Relaxed structures from a DFT study of these cases:
- perovskite CaTiO3 with 2 La for Ca and 2 Sc for Ti in 8 formula units; one quasi-random cell, stress-free
- perovskite LaScO3; stress-free

They can include metastable forms, forms that only their symmetry keeps from distorting, and reference structures, such as a clean host or a free molecule. Many lattices were held, and may come from another functional. Learned potentials proposed many of the starting structures, and made any amorphous part.

A crystal, started in the perovskite structure (6 Ca, 2 La, 24 O, 2 Sc and 6 Ti atoms), relaxed in PBEsol with the lattice free:
40
Lattice="7.7229 0.0008 -0.0019 0.0008 7.7327 0.058 -0.0019 0.0581 7.7639" pbc="T T T"
O 2.28 2.219 0.132
O 5.33 2.208 0.127
O 1.581 5.497 0.143
O 6.074 5.495 0.137
La 3.827 0.156 0.171
Ca 3.829 3.978 0.235
O 7.664 2.263 1.633
O 3.821 5.938 1.7
O 1.648 7.699 1.737
O 5.989 7.705 1.725
Ti 1.943 2 2.037
Ti 5.812 1.997 2.002
Ti 1.883 5.779 1.991
Ti 5.796 5.759 1.986
O 3.8 1.582 2.267
O 2.154 3.88 2.376
O 5.486 3.88 2.361
O 7.683 5.619 2.422
O 1.45 1.647 3.823
O 6.154 1.629 3.819
Ca 7.695 3.67 3.785
Ca 7.691 7.629 3.763
Ca 3.842 4.131 4.046
O 2.23 6.163 3.977
O 5.426 6.161 3.972
Ca 3.846 0.197 4.095
O 3.816 2.236 5.31
O 6.131 4.028 5.545
O 1.495 4.033 5.559
O 7.677 6.29 5.706
Sc 1.9 2.029 5.819
Sc 5.737 2.028 5.82
Ti 1.934 5.836 5.798
Ti 5.771 5.846 5.785
O 3.816 5.471 6.148
O 7.677 1.803 6.348
O 2.186 7.722 6.267
O 5.442 7.72 6.26
Ca 7.702 3.819 7.554
La 7.693 7.681 7.73

A crystal, started in the perovskite structure (6 Ca, 2 La, 24 O, 2 Sc and 6 Ti atoms), relaxed in r2SCAN+rVV10 with the lattice free:
40
Lattice="7.7391 0.0003 -0.0008 0.0003 7.7463 0.0506 -0.0008 0.0506 7.7779" pbc="T T T"
O 2.274 2.219 0.131
O 5.358 2.211 0.127
O 1.6 5.509 0.139
O 6.07 5.507 0.134
La 3.836 0.139 0.161
Ca 3.835 3.981 0.222
O 7.682 2.256 1.639
O 3.831 5.941 1.713
O 1.659 7.712 1.741
O 5.996 7.716 1.732
Ti 1.939 1.997 2.039
Ti 5.814 1.998 2.011
Ti 1.882 5.779 1.995
Ti 5.801 5.766 1.992
O 3.812 1.601 2.271
O 2.15 3.885 2.373
O 5.508 3.885 2.363
O 7.7 5.627 2.411
O 1.465 1.65 3.827
O 6.165 1.635 3.824
Ca 7.71 3.677 3.793
Ca 7.705 7.641 3.773
Ca 3.845 4.126 4.044
O 2.226 6.166 3.976
O 5.447 6.163 3.973
Ca 3.851 0.188 4.096
O 3.827 2.239 5.332
O 1.511 4.036 5.563
O 6.143 4.033 5.554
O 7.698 6.287 5.714
Sc 1.908 2.028 5.827
Sc 5.751 2.028 5.828
Ti 1.926 5.841 5.799
Ti 5.775 5.845 5.794
O 3.829 5.482 6.148
O 5.46 7.727 6.249
O 7.696 1.802 6.342
O 2.195 7.728 6.253
Ca 7.716 3.82 7.578
La 7.708 7.703 7.745

A crystal, started in the perovskite structure (6 Ca, 2 La, 24 O, 2 Sc and 6 Ti atoms), relaxed in LDA with the lattice free:
40
Lattice="7.6432 -0.0001 0.0001 -0.0001 7.6669 0.0607 0.0001 0.0609 7.6761" pbc="T T T"
O 2.279 2.201 0.122
O 5.288 2.2 0.122
O 1.569 5.454 0.124
O 6.004 5.454 0.123
La 3.787 0.146 0.168
Ca 3.786 3.948 0.258
O 7.605 2.241 1.609
O 3.786 5.88 1.684
O 1.642 7.639 1.718
O 5.929 7.64 1.716
Ti 1.881 1.973 2.002
Ti 5.705 1.974 1.997
Ti 1.858 5.722 2.001
Ti 5.716 5.72 2.001
O 3.783 1.565 2.245
O 2.141 3.846 2.345
O 5.43 3.846 2.344
O 7.607 5.568 2.398
Ca 7.609 3.62 3.733
Ca 7.608 7.556 3.736
O 1.441 1.621 3.781
O 6.125 1.618 3.78
O 2.212 6.111 3.923
O 5.362 6.11 3.923
Ca 3.788 4.118 4.011
Ca 3.79 0.193 4.069
O 3.786 2.233 5.227
O 1.481 3.999 5.471
O 6.091 3.998 5.47
O 7.608 6.242 5.647
Sc 1.889 2.02 5.751
Sc 5.682 2.02 5.752
Ti 1.884 5.785 5.761
Ti 5.692 5.785 5.761
O 3.786 5.419 6.089
O 2.184 7.665 6.174
O 5.388 7.664 6.174
O 7.607 1.798 6.283
Ca 7.61 3.788 7.476
La 7.609 7.623 7.656

A crystal, started in the perovskite structure (LaScO3), relaxed in PBEsol with the lattice free:
{"group": "Pnma", "cell": {"a": 5.764, "b": 8.039, "c": 5.638}, "sites": [["La", "4c", 0.0458, 0.75, 0.5118], ["O", "4c", 0.0338, 0.25, 0.8998], ["O", "8d", 0.2038, 0.0535, 0.296], ["Sc", "4a", 0, 0, 0]]}

A crystal, started in the perovskite structure (LaScO3), relaxed in r2SCAN+rVV10 with the lattice free:
{"group": "Pnma", "cell": {"a": 5.774, "b": 8.071, "c": 5.665}, "sites": [["La", "4c", 0.0433, 0.75, 0.5105], ["O", "4c", 0.0312, 0.25, 0.9026], ["O", "8d", 0.2042, 0.0517, 0.2958], ["Sc", "4a", 0, 0, 0]]}

A crystal, started in the perovskite structure (LaScO3), relaxed in LDA with the lattice free:
{"group": "Pnma", "cell": {"a": 5.712, "b": 7.965, "c": 5.598}, "sites": [["La", "4c", 0.0456, 0.75, 0.5113], ["O", "4c", 0.0323, 0.25, 0.9013], ["O", "8d", 0.2043, 0.0526, 0.2955], ["Sc", "4a", 0, 0, 0]]}
